Relaxed structures from a DFT study of N on O's site in amorphous In2O3

They can include metastable forms and reference structures, such as a clean host or a free molecule. Learned potentials proposed many of the starting structures, and made any amorphous part.

A periodic cell (In72NO107, charge -1), relaxed in HSE06:
180
Lattice="13.4489 0 0 0 13.4489 0 0 0 13.4489" pbc="T T T"
O 9.077 3.874 0.219
In 2.2 12.542 0.238
In 2.333 7.646 0.257
In 5.068 10.287 0.298
In 13.281 10.431 0.392
O 9.672 0.557 0.501
O 3.964 6.418 0.481
O 6.768 1.638 0.556
O 12.12 1.673 0.948
In 10.691 8.302 0.858
O 3.37 0.605 1.134
O 7.076 7.481 1.075
O 3.494 11.29 1.147
In 8.514 12.016 1.117
In 7.956 5.473 1.215
O 7.002 10.533 1.219
In 11.622 13.087 1.224
In 10.179 2.517 1.315
O 1.395 9.187 1.294
O 0.998 6.376 1.404
O 0.417 12.345 1.403
In 2.174 2.219 1.585
In 12.675 5.036 1.633
O 3.502 3.85 1.748
O 4.408 8.896 1.723
O 12.239 9.457 1.956
O 10.342 11.608 1.965
O 11.613 6.762 2.053
In 5.075 7.011 2.147
O 0.681 3.632 2.224
O 6.154 5.132 2.545
In 7.251 1.441 2.613
In 7.523 9.046 2.567
O 9.568 8.669 2.704
In 2.85 9.996 2.698
O 11.321 3.695 2.77
In 13.44 7.889 2.799
O 7.698 12.931 2.776
O 8.824 2.665 2.91
In 1.994 5.174 2.94
In 12.797 2.271 3.24
O 8.863 5.634 3.187
O 1.35 1.267 3.329
O 11.99 0.299 3.386
In 11.014 10.228 3.432
In 4.759 3.826 3.459
O 3.517 6.445 3.531
In 0.545 12.772 3.524
O 5.545 1.959 3.634
O 6.426 7.672 3.81
O 0.23 5.94 3.856
In 10.401 6.964 3.851
O 1.412 8.786 4.044
O 2.113 11.555 4.029
In 9.804 3.843 4.374
In 7.052 5.782 4.378
O 11.873 8.404 4.45
O 7.354 10.121 4.418
O 12.735 11.261 4.388
O 2.9 3.745 4.492
O 3.928 9.699 4.518
In 7.605 12.223 4.773
O 9.861 11.233 4.872
O 5.491 12.555 4.906
In 2.897 7.705 5.137
O 13.357 3.044 5.156
In 1.836 2.027 5.279
O 5.523 4.579 5.304
O 10.971 5.434 5.334
In 11.458 12.708 5.276
O 7.691 0.797 5.425
In 5.718 9.116 5.361
In 5.552 1.053 5.518
In 0.823 10.194 5.525
In 3.675 11.8 5.463
O 10.427 2.272 5.635
O 0.057 0.217 5.745
In 13.228 5.244 5.722
O 9.535 7.766 5.735
O 8.214 4.708 5.76
O 3.326 0.639 6.058
In 8.794 9.729 6.059
O 4.705 7.465 6.163
O 1.951 6.04 6.296
In 3.542 4.709 6.376
In 11.531 8.285 6.534
In 12.12 2.321 6.828
O 2.02 8.784 6.796
O 2.017 11.425 6.825
O 12.735 9.913 6.903
O 7.843 11.448 6.875
In 9.053 1.285 6.961
In 9.394 5.944 7.046
O 7.109 8.75 7.021
O 4.746 10.634 6.953
O 10.531 13.083 7.033
O 2.334 3.019 7.114
In 6.576 4.105 7.208
O 12.922 6.862 7.178
O 5.505 2.177 7.262
In 0.98 13.106 7.525
O 12.899 4.149 7.558
O 10.17 10.062 7.839
In 5.671 7.12 7.947
N 4.798 5.112 8.017
In 3.638 1.576 8.131
In 1.413 7.253 8.069
In 3.214 9.903 8.14
O 8.052 2.9 8.162
O 7.522 5.989 8.164
In 6.463 10.487 8.184
O 0.003 1.494 8.275
O 10.53 7.376 8.284
O 10.739 1.825 8.449
O 10.301 4.691 8.443
In 9.278 11.997 8.448
O 8.124 0.247 8.579
In 0.991 3.376 8.795
In 12.035 5.72 8.791
In 12.221 10.352 8.82
O 2.399 0.07 9.009
O 5.307 8.877 9.034
O 13.142 12.198 9.058
O 0.863 5.643 9.279
In 6.784 1.637 9.353
O 2.798 8.177 9.447
In 9.325 8.71 9.376
In 9.663 3.111 9.638
In 11.925 0.602 9.67
O 4.911 0.977 9.743
O 2.926 2.95 9.664
O 0.147 8.982 9.719
O 8.182 10.477 9.705
O 5.767 11.667 9.73
O 2.718 11.008 9.917
In 4.41 4.549 10.006
In 7.418 5.632 10.251
O 10.43 12.573 10.319
O 6.328 3.701 10.383
O 11.005 9.534 10.404
In 4.109 12.627 10.375
O 5.482 6.377 10.582
O 8.281 7.512 10.74
In 1.118 12.549 10.655
O 0.44 3.48 10.891
O 11.838 6.088 10.888
In 4.781 8.248 10.908
In 1.853 9.36 10.984
O 8.057 1.679 11.104
O 8.95 4.475 11.051
O 13.307 0.628 11.213
O 10.914 2.034 11.244
In 12.464 8.01 11.168
In 1.084 5.398 11.332
In 6.969 11.268 11.328
In 2.572 2.258 11.579
O 3.069 4.76 11.674
O 2.741 0.017 11.8
In 9.559 0.471 11.834
In 10.439 10.852 11.935
O 1.042 7.367 11.962
O 6.23 9.406 12.103
O 1.148 11.05 12.218
In 10.42 5.168 12.335
O 3.451 8.951 12.305
In 12.793 2.353 12.416
In 7.359 3.117 12.415
O 8.583 12.056 12.384
O 4.442 2.523 12.523
O 5.358 12.28 12.45
In 7.907 8.148 12.697
O 12.107 8.936 12.882
O 11.852 11.842 12.994
O 9.37 9.517 13.148
O 1.318 2.247 13.177
O 12.081 4.311 13.209
O 6.5 4.804 13.189
In 4.417 4.508 13.342
In 5.039 0.71 13.386
O 9.466 6.674 13.42
